Relaxed structures from a DFT study of the I2 stacking fault on (0001) in a random wurtzite Al0.667In0.333N alloy

They can include metastable forms and reference structures, such as a clean host or a free molecule. Learned potentials proposed many of the starting structures, and made any amorphous part.

The alloy (Al48In24N72), relaxed in r2SCAN:
144
Lattice="9.7429 -5.6251 0 0 11.2501 0 0 1.875 15.745" pbc="T T T"
In 3.311 -1.857 0.18
Al 6.549 -1.893 0.206
Al 9.673 -1.919 0.263
In 1.537 0.925 0.289
Al 8.077 0.966 0.327
In 3.277 3.735 0.347
Al 9.646 3.705 0.306
In 1.562 6.546 0.275
Al 5.015 6.558 0.32
Al 8.075 6.6 0.343
Al 4.96 0.938 0.361
Al 6.534 3.761 0.456
N 6.493 -2.075 2.092
N 8.065 1.087 2.23
N 0.157 3.63 2.181
N 9.604 3.642 2.205
N 5.065 6.453 2.229
N 4.863 1.111 2.265
N 8.177 6.576 2.291
N 3.23 9.38 2.266
N 1.671 1.114 2.398
N 6.483 3.769 2.401
N 1.406 6.445 2.439
N 3.286 3.793 2.488
In 8.15 -0.958 2.839
Al 8.133 4.687 2.834
Al 0.045 1.876 2.916
Al 6.472 1.906 2.9
Al 9.628 1.887 2.947
Al 1.624 4.612 2.93
In 3.28 7.403 2.937
Al 6.544 7.46 2.88
In 4.935 -0.909 3.009
Al 3.275 1.939 2.988
Al 4.891 4.707 2.964
In 1.532 10.333 3.01
N 8.318 4.633 4.712
N 6.428 1.677 4.82
N 0.17 1.782 4.799
N 1.722 4.6 4.795
N 6.387 7.621 4.802
N 3.269 1.866 4.912
N 9.562 1.953 4.894
N 4.727 4.838 4.908
N 7.948 -0.896 4.953
N 3.378 7.646 5.044
N 1.654 10.315 5.141
N 4.843 -0.915 5.174
In 6.523 3.729 5.403
Al 8.033 0.903 5.504
Al 3.216 3.721 5.499
Al 4.892 6.675 5.549
Al 6.456 -1.859 5.594
In 9.722 -1.889 5.604
Al 1.674 0.946 5.584
Al 4.817 0.954 5.564
In 1.628 6.566 5.571
In 8.122 6.565 5.562
Al 0.018 9.399 5.558
Al 3.244 9.408 5.649
N 8.126 0.738 7.391
N 4.673 1.089 7.45
N 3.032 3.662 7.432
N 6.656 -1.939 7.485
N 1.562 0.985 7.531
N 6.685 3.863 7.508
N 4.958 6.786 7.463
N 3.092 9.311 7.518
N 0.022 9.538 7.465
N 9.723 -1.889 7.725
N 1.84 6.429 7.727
N 8.138 6.578 7.739
In 4.809 4.712 8.039
Al 3.334 7.545 8.149
Al 1.633 10.379 8.086
Al 9.73 -3.724 8.229
Al 8.129 -0.975 8.202
In 4.864 -0.925 8.184
Al 3.124 1.9 8.165
In 6.509 1.875 8.218
Al 1.579 4.616 8.235
Al 8.198 4.705 8.167
In 0.026 7.499 8.179
Al 6.551 7.566 8.184
N 8.18 4.415 10.035
N 3.503 7.629 10.044
N 1.846 10.431 9.993
N 9.673 -3.589 10.123
N 3.183 1.886 10.147
N 1.428 4.576 10.148
N 6.52 7.724 10.092
N 8.065 -0.879 10.152
N 4.837 4.448 10.165
N 4.919 -0.82 10.346
N 9.649 1.742 10.306
N 6.505 1.833 10.36
In 3.184 5.63 10.745
In 6.523 5.629 10.67
Al 8.097 -2.695 10.763
Al 9.667 -0.067 10.837
Al 3.297 0.069 10.829
Al 4.843 2.69 10.778
Al 1.536 2.783 10.791
In 1.685 8.467 10.837
Al 4.958 8.58 10.801
In 0.034 11.251 10.752
Al 6.532 0.02 10.904
Al 8.131 2.707 10.87
N 4.853 2.581 12.641
N 8.063 -2.619 12.682
N 1.366 2.659 12.722
N 4.903 8.678 12.705
N 3.247 0.005 12.826
N 6.554 0.028 12.844
N 9.712 -0.031 12.777
N 8.308 2.682 12.774
N 6.512 5.614 12.767
N 3.053 5.714 12.868
N 0.125 11.087 12.863
N 1.663 8.435 13.02
Al 6.509 -1.79 13.418
Al 9.648 -1.849 13.382
Al 1.592 0.854 13.403
Al 4.923 0.885 13.406
In 3.174 3.648 13.354
Al 1.505 6.551 13.45
Al 3.291 9.394 13.431
Al 8.165 0.907 13.461
In 6.516 3.642 13.473
In 8.188 6.638 13.503
In 4.847 6.681 13.459
Al 0.018 9.319 13.477
N 9.527 -1.815 15.303
N 5.094 1.049 15.319
N 1.447 6.41 15.316
N 3.453 9.215 15.323
N 1.423 12.051 15.288
N 6.528 -1.866 15.358
N 8.129 0.973 15.429
N 3.414 3.595 15.448
N 9.533 3.816 15.358
N 6.503 3.798 15.624
N 5.077 6.63 15.573
N 8.094 6.609 15.661

The alloy (Al48In24N72), relaxed in r2SCAN:
144
Lattice="9.7429 -5.6251 0 0 11.2501 0 1.6238 -0.9375 15.7364" pbc="T T T"
In 3.315 -1.858 0.178
Al 6.555 -1.896 0.211
Al 8.077 -4.648 0.343
Al 9.673 -1.918 0.265
In 1.54 0.924 0.288
Al 8.078 0.96 0.337
In 3.28 3.726 0.346
Al 9.646 3.704 0.309
In 1.557 6.544 0.277
Al 5.018 6.558 0.326
Al 4.967 0.931 0.367
Al 6.535 3.76 0.457
N 6.495 -2.075 2.093
N 9.901 -1.994 2.18
N 8.065 1.08 2.243
N 9.602 3.639 2.208
N 5.068 6.455 2.234
N 8.176 -4.672 2.29
N 4.866 1.106 2.275
N 3.228 9.383 2.263
N 1.671 1.111 2.397
N 6.483 3.766 2.403
N 1.407 6.443 2.448
N 3.291 3.791 2.488
In 8.152 -0.967 2.848
Al 8.128 4.687 2.833
Al 9.788 -3.748 2.909
Al 6.471 1.907 2.909
Al 1.629 4.605 2.933
In 3.282 7.407 2.934
Al 6.545 7.462 2.881
In 4.934 -0.919 3.016
Al 3.274 1.939 2.989
Al 9.628 1.887 2.953
Al 4.896 4.707 2.966
In 1.529 10.33 3.012
N 8.304 4.642 4.714
N 9.91 -3.837 4.785
N 6.382 -3.62 4.797
N 6.423 1.68 4.838
N 1.732 4.584 4.801
N 3.263 1.866 4.912
N 9.558 1.954 4.901
N 4.737 4.845 4.913
N 7.949 -0.914 4.961
N 3.376 7.656 5.044
N 1.632 -0.94 5.144
N 4.83 -0.93 5.185
In 6.525 3.741 5.436
Al 8.036 0.887 5.493
Al 3.24 3.725 5.509
In 1.637 6.558 5.545
Al 4.893 6.691 5.549
In 8.118 -4.665 5.551
Al 6.45 -1.866 5.613
In 9.732 -1.898 5.62
Al 1.658 0.943 5.569
Al 4.8 0.937 5.551
Al 9.734 3.782 5.569
Al 3.215 -1.841 5.671
N 8.141 0.701 7.37
N 4.636 1.045 7.427
N 6.648 -1.936 7.518
N 1.534 0.984 7.5
N 3.102 3.667 7.455
N 9.695 3.927 7.486
N 4.964 6.831 7.453
N 6.699 3.873 7.562
N 3.019 9.317 7.553
N 8.136 -4.607 7.707
N 9.765 -1.895 7.747
N 1.864 6.412 7.69
Al 1.542 -0.85 8.106
In 6.488 1.83 8.104
In 9.786 1.847 8.103
Al 3.098 1.876 8.12
In 4.853 4.785 8.093
Al 3.327 7.538 8.149
Al 6.549 -3.68 8.232
In 4.825 -0.956 8.19
Al 8.156 -1.005 8.209
Al 1.636 4.612 8.235
Al 8.172 4.817 8.211
Al 9.742 -3.727 8.26
N 1.536 -0.748 10.041
N 3.498 7.614 10.04
N 3.027 1.779 10.062
N 1.545 4.543 10.139
N 8.153 4.91 10.116
N 9.706 -3.704 10.181
N 6.536 -3.638 10.18
N 8.12 -0.984 10.153
N 6.47 1.626 10.214
N 9.774 1.631 10.213
N 5.087 4.805 10.22
N 4.813 -0.924 10.358
In 8.118 2.849 10.743
In 1.679 8.478 10.739
Al 9.727 -5.504 10.772
Al 8.143 -2.788 10.818
Al 6.513 -0.135 10.798
Al 9.751 -0.143 10.806
Al 3.138 -0.01 10.776
Al 1.551 2.763 10.805
In 4.785 2.776 10.762
Al 6.58 5.787 10.792
Al 4.948 -2.768 10.865
In 3.244 5.656 10.866
N 9.699 -5.432 12.685
N 6.538 -0.237 12.654
N 9.946 -0.158 12.724
N 2.983 -0.141 12.711
N 1.605 2.79 12.748
N 6.535 5.891 12.698
N 4.893 -2.817 12.844
N 8.177 -2.782 12.782
N 8.126 2.818 12.83
N 4.674 2.875 12.886
N 1.759 8.28 12.856
N 3.28 5.618 13.038
In 4.826 0.805 13.341
Al 8.142 -4.595 13.4
Al 6.57 -1.933 13.407
Al 9.791 -1.914 13.431
Al 1.536 0.973 13.374
Al 4.917 6.579 13.436
Al 3.223 9.295 13.395
In 8.182 0.833 13.477
Al 3.132 3.731 13.454
In 9.825 3.832 13.51
In 6.45 3.888 13.462
Al 1.637 6.505 13.462
N 8.154 -4.675 15.344
N 11.154 -4.624 15.295
N 6.728 -1.772 15.316
N 11.148 1.002 15.347
N 3.073 3.594 15.317
N 5.076 6.396 15.325
N 3.05 9.237 15.28
N 9.753 -1.844 15.409
N 5.046 0.769 15.441
N 8.134 0.981 15.627
N 6.698 3.819 15.575
N 9.722 3.799 15.664

The alloy (Al48In24N72), relaxed in r2SCAN:
144
Lattice="9.7429 -5.6251 0 0 11.2501 0 -1.6238 -0.9375 15.7438" pbc="T T T"
Al 6.555 -1.888 0.204
In 3.324 -1.847 0.168
Al 8.076 -4.644 0.341
Al 9.678 -1.918 0.264
In 1.541 0.929 0.294
Al 8.08 0.96 0.333
Al 9.647 3.707 0.303
In 1.564 6.541 0.279
Al 5.014 6.563 0.317
Al 4.97 0.94 0.366
In 3.285 3.733 0.352
Al 6.533 3.763 0.454
N 6.499 -2.072 2.088
N 8.066 1.078 2.238
N 0.161 3.631 2.179
N 5.065 6.455 2.222
N -0.143 9.268 2.203
N 8.177 -4.671 2.292
N 3.229 -1.865 2.25
N 4.869 1.108 2.275
N 1.671 1.111 2.402
N 6.48 3.766 2.398
N 1.408 6.443 2.449
N 3.291 3.792 2.493
Al 8.125 4.685 2.831
Al 6.54 -3.789 2.874
In 8.157 -0.966 2.853
Al 0.047 1.879 2.916
Al 6.478 1.908 2.907
Al 1.627 4.606 2.937
In 3.285 7.412 2.927
Al -0.117 7.516 2.947
In 1.531 -0.925 3.008
In 4.933 -0.922 3.006
Al 3.274 1.936 2.989
Al 4.897 4.711 2.966
N 8.294 4.633 4.711
N 6.37 -3.627 4.79
N 6.443 1.677 4.833
N 0.168 1.786 4.798
N 1.729 4.585 4.804
N 3.266 1.856 4.91
N 4.735 4.851 4.909
N -0.187 7.588 4.894
N 7.967 -0.917 4.972
N 3.372 7.664 5.032
N 1.633 -0.947 5.139
N 4.835 -0.941 5.171
In 6.512 3.738 5.442
In 8.105 -4.672 5.532
Al 4.82 0.926 5.522
Al 8.058 0.889 5.503
Al 3.244 3.722 5.492
In 1.632 6.572 5.526
Al 6.456 -1.876 5.593
Al 1.657 0.925 5.577
Al 4.873 6.697 5.56
Al -0.012 9.416 5.57
Al 3.215 -1.843 5.679
In 0.004 3.722 5.652
N 8.194 0.7 7.395
N 4.686 1.023 7.382
N 3.111 3.648 7.423
N 6.666 -1.963 7.485
N 1.538 0.953 7.52
N 4.913 6.845 7.477
N -0.062 9.58 7.485
N 3.025 -1.928 7.572
N 6.654 3.865 7.573
N 8.101 -4.628 7.68
N 1.85 6.441 7.653
N 0.059 3.714 7.804
Al 3.143 1.84 8.054
In 6.515 1.811 8.106
In 4.815 4.795 8.11
In 0.073 7.528 8.138
Al 6.523 -3.698 8.217
In 4.865 -0.967 8.162
Al 8.158 -1.031 8.196
Al 1.543 -0.881 8.166
Al -0.031 1.847 8.241
Al 1.693 4.651 8.204
Al 8.132 4.802 8.207
Al 3.275 7.556 8.219
N 3.225 1.634 9.946
N 8.014 -1.076 10.111
N 1.563 -0.918 10.147
N -0.191 1.76 10.145
N 1.871 4.777 10.083
N 8.045 4.866 10.111
N 6.449 -3.692 10.155
N 6.537 1.607 10.215
N 3.301 7.613 10.177
N 4.883 -0.981 10.318
N 4.886 4.913 10.257
N 0.219 7.607 10.251
Al 3.235 -0.099 10.718
In 1.592 2.766 10.731
In 4.844 2.806 10.7
Al 8.05 -2.865 10.799
Al -0.082 -0.028 10.789
In 8.131 2.853 10.823
Al 3.304 5.792 10.801
Al 6.481 5.757 10.792
Al 1.718 8.521 10.85
Al 4.895 -2.799 10.853
Al 6.516 -0.147 10.853
In 0.027 5.588 10.855
N 3.249 -0.201 12.594
N 8.1 -2.832 12.747
N -0.251 -0.149 12.72
N 6.449 5.833 12.705
N 3.262 5.903 12.702
N 4.925 -2.778 12.807
N 6.707 -0.154 12.759
N 4.856 2.8 12.794
N 1.652 8.47 12.845
N 8.231 2.664 12.923
N 1.438 2.89 12.851
N 0.036 5.613 13.032
Al 8.036 -4.652 13.379
Al 3.315 -1.9 13.392
Al 6.546 -1.916 13.446
In 1.565 0.829 13.356
Al -0.109 3.732 13.448
Al 1.658 6.601 13.434
Al 4.88 6.663 13.41
Al -0.028 9.302 13.415
In 4.917 0.823 13.468
Al 8.137 0.878 13.486
In 6.538 3.836 13.515
In 3.205 3.898 13.458
N 7.91 -4.622 15.301
N 3.486 -1.751 15.308
N -0.168 3.589 15.313
N 1.824 6.406 15.324
N -0.193 9.245 15.298
N 6.511 -1.844 15.419
N 7.91 0.997 15.367
N 4.903 6.579 15.352
N 1.799 0.78 15.451
N 4.888 0.984 15.622
N 3.452 3.824 15.57
N 6.468 3.801 15.669

The alloy (Al48In24N72), relaxed in r2SCAN:
144
Lattice="9.7429 -5.6251 0 0 11.2501 0 1.6238 0.9375 15.742" pbc="T T T"
In 3.282 -1.863 0.141
Al 6.54 -1.894 0.225
Al 9.695 -1.907 0.258
In 1.526 0.913 0.279
Al 8.095 0.968 0.347
Al 9.63 3.713 0.307
In 1.564 6.545 0.316
Al 4.999 6.562 0.289
Al 8.062 6.607 0.348
Al 4.968 0.928 0.38
In 3.305 3.734 0.363
Al 6.533 3.768 0.457
N 6.49 -2.079 2.099
N 9.914 -1.991 2.177
N 8.075 1.084 2.249
N 9.593 3.649 2.209
N 5.056 6.449 2.207
N 3.214 9.377 2.229
N 4.872 1.103 2.285
N 8.172 6.575 2.298
N 1.672 1.106 2.39
N 6.481 3.774 2.403
N 3.296 3.794 2.503
N 1.407 6.445 2.471
In 8.154 -0.967 2.836
Al 9.794 -3.751 2.906
Al 6.478 1.911 2.906
Al 1.633 4.607 2.946
Al 8.123 4.688 2.851
In 3.286 7.411 2.93
Al 6.535 7.454 2.873
In 4.921 -0.927 2.997
Al 3.277 1.933 2.985
Al 9.626 1.895 2.963
Al 4.898 4.709 2.977
In 1.529 10.329 3.01
N 8.299 4.633 4.736
N 9.925 -3.849 4.786
N 6.435 1.685 4.83
N 1.73 4.587 4.813
N 6.375 7.617 4.789
N 7.948 -0.915 4.949
N 3.272 1.858 4.91
N 9.554 1.96 4.912
N 4.741 4.84 4.926
N 3.371 7.648 5.033
N 1.644 10.307 5.139
N 4.837 -0.939 5.159
Al 4.823 0.929 5.53
Al 8.032 0.883 5.499
Al 3.235 3.714 5.507
In 6.523 3.728 5.472
In 8.12 6.59 5.54
Al 6.453 -1.877 5.595
In 9.723 -1.905 5.608
Al 1.678 0.935 5.58
Al 9.749 3.787 5.58
In 1.627 6.566 5.553
Al 4.884 6.689 5.553
Al 3.229 9.402 5.654
N 8.124 0.684 7.379
N 4.691 1.026 7.397
N 3.081 3.649 7.449
N 6.657 -1.967 7.494
N 1.588 0.967 7.527
N 9.735 3.945 7.5
N 4.933 6.836 7.458
N 3.057 9.304 7.523
N 6.685 3.864 7.616
N 9.746 -1.92 7.73
N 1.817 6.429 7.705
N 8.149 6.647 7.696
Al 3.182 1.854 8.119
In 9.731 1.869 8.128
In 4.804 4.792 8.072
Al 1.625 10.378 8.129
Al 9.78 -3.748 8.25
In 4.859 -0.978 8.168
Al 8.142 -1.033 8.21
In 6.495 1.807 8.179
Al 1.596 4.611 8.203
Al 8.192 4.825 8.187
Al 3.286 7.547 8.172
Al 6.541 7.546 8.22
N 3.326 1.69 10.046
N 1.44 4.581 10.068
N 8.17 4.943 10.053
N 3.368 7.642 10.08
N 1.829 10.415 10.061
N 9.81 -3.748 10.168
N 8.079 -1.023 10.157
N 9.503 1.79 10.233
N 4.82 4.925 10.191
N 6.498 7.552 10.158
N 4.914 -1.008 10.316
N 6.459 1.634 10.31
Al 1.694 0.96 10.732
In 6.532 3.761 10.693
Al 8.147 6.695 10.72
Al 6.505 -1.904 10.836
Al 9.687 -1.915 10.785
Al 4.858 0.795 10.831
In 3.211 3.697 10.795
In 9.806 3.821 10.775
In 1.635 6.563 10.811
Al 4.865 6.696 10.776
Al 3.293 9.399 10.799
Al 8.063 0.773 10.85
N 8.153 6.814 12.613
N 9.727 -1.849 12.75
N 4.871 0.676 12.75
N 1.82 1.083 12.66
N 4.65 6.671 12.693
N 6.486 -1.911 12.785
N 8.137 0.685 12.751
N 6.531 3.763 12.79
N 3.229 9.339 12.761
N 9.924 3.727 12.873
N 3.07 3.854 12.915
N 1.573 6.581 12.976
Al 3.21 -0.07 13.334
Al 8.126 -2.726 13.394
Al 6.527 -0.086 13.392
In 4.819 2.713 13.401
Al 1.547 2.866 13.396
Al 3.166 5.662 13.432
In 6.471 5.763 13.4
Al 4.854 8.441 13.356
Al 9.753 -0.045 13.465
In 8.185 2.701 13.511
In 9.796 5.75 13.475
Al 1.666 8.429 13.475
N 3.009 11.108 15.226
N 8.142 -2.791 15.344
N 11.139 -2.748 15.316
N 6.704 0.101 15.313
N 3.12 5.491 15.309
N 5.045 8.271 15.264
N 9.744 0.029 15.443
N 11.187 2.883 15.37
N 5.038 2.648 15.497
N 6.709 5.698 15.53
N 9.707 5.682 15.645
N 8.141 2.857 15.66

The alloy (Al48In24N72), relaxed in r2SCAN:
144
Lattice="9.7429 -5.6251 0 0 11.2501 0 -1.6238 0.9375 15.7413" pbc="T T T"
In 3.281 -1.858 0.17
Al 6.531 -1.888 0.219
Al 9.675 -1.91 0.247
Al 8.074 -4.642 0.334
In 1.528 0.936 0.291
In 3.292 3.737 0.341
Al 9.639 3.703 0.306
In 1.566 6.512 0.301
Al 5.02 6.556 0.324
Al 4.949 0.938 0.357
Al 8.084 0.962 0.353
Al 6.542 3.764 0.473
N 6.487 -2.074 2.095
N 0.167 3.635 2.169
N 5.069 6.447 2.233
N -0.148 9.267 2.207
N 8.179 -4.671 2.288
N 4.86 1.11 2.267
N 8.069 1.08 2.252
N 3.216 9.381 2.254
N 1.673 1.113 2.398
N 6.485 3.771 2.412
N 3.292 3.796 2.49
N 1.406 6.436 2.461
In 8.153 -0.969 2.838
Al 8.127 4.688 2.845
Al 0.05 1.878 2.908
Al 6.471 1.909 2.902
Al 1.631 4.604 2.948
In 3.284 7.406 2.926
Al 6.543 7.459 2.877
In 4.924 -0.916 2.999
Al 3.274 1.94 2.988
Al 4.899 4.706 2.98
Al -0.116 7.514 2.957
In 1.524 10.333 3.008
N 8.303 4.635 4.728
N 6.383 -3.63 4.792
N 6.43 1.685 4.824
N 0.182 1.78 4.787
N 1.732 4.585 4.819
N 7.95 -0.913 4.95
N 3.272 1.861 4.913
N 4.741 4.837 4.931
N -0.187 7.583 4.905
N 3.374 7.644 5.032
N 1.644 -0.944 5.137
N 4.839 -0.936 5.16
In 8.124 -4.665 5.544
Al 4.821 0.93 5.534
Al 8.03 0.888 5.49
Al 3.239 3.713 5.517
In 6.529 3.728 5.464
Al 6.455 -1.873 5.596
Al 3.232 -1.85 5.649
Al 1.676 0.932 5.579
In -0.022 3.721 5.614
In 1.627 6.568 5.556
Al 4.89 6.692 5.553
Al 0.005 9.411 5.572
N 8.116 0.701 7.368
N 4.688 1.028 7.401
N 6.658 -1.957 7.493
N 1.581 0.954 7.527
N 3.088 3.645 7.466
N 4.949 6.845 7.462
N 3.061 9.3 7.517
N -0.016 9.567 7.486
N 6.696 3.871 7.605
N 8.159 -4.608 7.696
N -0.004 3.71 7.74
N 1.815 6.435 7.714
Al 1.613 -0.898 8.121
Al 3.168 1.833 8.124
In 4.828 4.8 8.07
In -0.024 7.506 8.125
Al 6.569 -3.693 8.22
In 4.855 -0.975 8.17
Al 8.132 -1.005 8.205
In 6.489 1.823 8.179
Al 1.596 4.611 8.196
Al 8.198 4.822 8.201
Al 3.298 7.548 8.173
Al 0.039 1.874 8.253
N 1.795 -0.91 10.045
N 8.06 -0.958 10.148
N 3.279 1.638 10.055
N 1.449 4.571 10.061
N 8.186 4.937 10.074
N 3.397 7.634 10.087
N 6.568 -3.664 10.156
N 0.077 1.876 10.173
N 4.864 4.953 10.193
N -0.264 7.423 10.225
N 4.902 -0.999 10.319
N 6.422 1.671 10.302
Al 1.655 0.859 10.73
Al -0.088 3.734 10.729
In 3.252 3.678 10.702
In 1.627 6.564 10.75
Al 8.186 -4.566 10.76
Al 3.29 -1.86 10.807
Al 6.506 -1.864 10.833
Al 4.84 0.809 10.834
In 6.542 3.776 10.76
Al 4.946 6.737 10.754
Al 8.019 0.838 10.88
In 0.042 9.415 10.862
N 4.922 6.825 12.64
N 8.32 -4.537 12.69
N 1.633 0.672 12.669
N 4.86 0.718 12.738
N -0.195 3.855 12.652
N 6.483 -1.839 12.775
N 8.044 0.926 12.818
N 3.264 3.742 12.792
N 3.216 9.336 12.776
N 6.689 3.711 12.865
N 1.413 6.636 12.893
N 0.014 9.332 13.012
In 1.509 2.722 13.327
Al 4.878 -2.715 13.4
Al 8.06 -2.741 13.361
Al 3.264 -0.079 13.374
Al 6.486 -0.029 13.439
Al -0.121 5.621 13.374
In 3.272 5.733 13.441
Al -0.019 11.205 13.38
In 4.934 2.715 13.523
Al 8.152 2.759 13.482
In 6.567 5.735 13.476
Al 1.637 8.418 13.461
N 4.898 -2.788 15.349
N 7.905 -2.74 15.287
N 3.444 0.104 15.3
N -0.161 5.457 15.258
N -0.228 11.137 15.266
N 6.485 0.038 15.422
N 1.777 2.658 15.434
N 7.933 2.856 15.374
N 1.821 8.269 15.351
N 3.472 5.691 15.564
N 6.467 5.675 15.647
N 4.888 2.859 15.665

The alloy (Al48In24N72), relaxed in r2SCAN:
144
Lattice="9.7429 -5.6251 0 0 11.2501 0 0 -1.875 15.7443" pbc="T T T"
In 3.325 -1.862 0.195
Al 6.543 -1.871 0.225
Al 8.075 -4.639 0.344
Al 9.665 -1.892 0.258
In 1.531 0.933 0.274
Al 4.951 0.955 0.34
Al 8.072 0.978 0.312
In 3.261 3.745 0.35
Al 9.652 3.697 0.327
In 1.552 6.538 0.27
Al 5.022 6.557 0.328
Al 6.536 3.762 0.48
N 6.494 -2.061 2.101
N 8.064 1.093 2.222
N 0.163 3.645 2.174
N 9.605 3.638 2.22
N 5.069 6.451 2.234
N 8.18 -4.672 2.295
N 3.235 -1.867 2.275
N 4.865 1.119 2.255
N 1.677 1.117 2.385
N 6.484 3.768 2.415
N 1.403 6.443 2.437
N 3.286 3.799 2.491
In 8.154 -0.951 2.84
Al 8.131 4.686 2.844
Al 6.543 -3.784 2.876
Al 0.053 1.882 2.901
Al 6.472 1.912 2.905
Al 1.627 4.613 2.94
In 3.281 7.403 2.929
In 1.535 -0.912 3.007
In 4.935 -0.903 3.011
Al 3.274 1.942 2.984
Al 9.626 1.888 2.954
Al 4.897 4.707 2.973
N 8.305 4.632 4.727
N 6.379 -3.628 4.791
N 6.433 1.682 4.829
N 0.184 1.779 4.78
N 1.73 4.591 4.807
N 3.273 1.86 4.91
N 9.557 1.954 4.904
N 4.737 4.836 4.918
N 7.949 -0.912 4.953
N 3.373 7.643 5.034
N 1.647 -0.942 5.139
N 4.841 -0.934 5.174
In 8.123 -4.664 5.533
Al 4.82 0.933 5.541
Al 8.036 0.886 5.499
Al 3.235 3.717 5.506
In 6.523 3.735 5.456
Al 4.888 6.684 5.548
Al 6.456 -1.877 5.602
In 9.725 -1.905 5.606
Al 1.673 0.934 5.58
In 1.63 6.565 5.559
Al 0.008 9.412 5.573
Al 3.231 -1.852 5.655
N 8.134 0.694 7.378
N 4.686 1.036 7.41
N 3.077 3.65 7.447
N 3.062 -1.958 7.531
N 6.658 -1.972 7.503
N 1.572 0.963 7.527
N 9.735 3.945 7.491
N 4.944 6.822 7.453
N 6.684 3.882 7.595
N 8.145 -4.614 7.681
N 9.74 -1.922 7.727
N 1.826 6.422 7.71
Al 1.624 -0.881 8.128
Al 3.157 1.855 8.115
In 4.805 4.784 8.088
In 0.007 7.505 8.124
Al 6.548 -3.721 8.219
In 4.861 -0.975 8.164
Al 8.141 -1.024 8.205
In 6.506 1.836 8.153
Al 0.009 1.874 8.248
Al 1.591 4.603 8.204
Al 8.193 4.821 8.189
Al 3.308 7.527 8.174
N 3.26 1.684 10.036
N 1.836 -0.855 10.063
N 1.426 4.562 10.069
N 8.177 4.926 10.059
N 3.421 7.596 10.085
N 6.516 -3.724 10.157
N 8.072 -0.994 10.15
N 9.559 1.812 10.226
N 0.003 1.874 10.165
N 4.811 4.9 10.211
N 4.921 -0.986 10.325
N 6.48 1.68 10.275
Al 1.61 0.944 10.716
Al 8.124 -4.596 10.79
Al 3.316 -1.895 10.772
Al 6.512 -1.921 10.801
Al 9.658 -1.917 10.778
Al 8.087 0.822 10.81
Al 4.851 0.858 10.751
In 3.192 3.675 10.808
In 6.535 3.781 10.757
In 1.67 6.538 10.806
Al 4.919 6.659 10.829
In 0.075 9.455 10.816
N 1.431 1.043 12.641
N 4.842 0.961 12.605
N 3.256 -2.137 12.703
N 6.512 -2.085 12.708
N 9.669 -1.871 12.746
N 8.278 0.849 12.682
N 8.1 -4.642 12.752
N 4.87 6.548 12.793
N 3.018 3.819 12.928
N 6.562 3.97 12.865
N 0.229 9.524 12.943
N 1.64 6.51 12.981
In 3.141 -0.077 13.31
Al 9.676 -5.529 13.4
Al 4.911 -2.872 13.374
Al 8.12 -2.825 13.414
In 6.503 -0.065 13.442
Al 1.479 2.813 13.367
Al 0.009 5.578 13.416
Al 6.514 5.73 13.444
Al 1.644 8.362 13.444
In 8.21 2.821 13.529
In 4.857 2.88 13.482
Al 3.271 5.615 13.455
N 9.523 -5.528 15.319
N 5.087 -2.689 15.3
N 9.537 0.065 15.321
N 1.44 2.66 15.252
N 3.452 5.461 15.346
N 1.434 8.292 15.324
N 6.526 -5.581 15.385
N 8.113 -2.758 15.405
N 3.403 -0.135 15.415
N 6.501 0.066 15.603
N 5.078 2.868 15.594
N 8.098 2.848 15.687
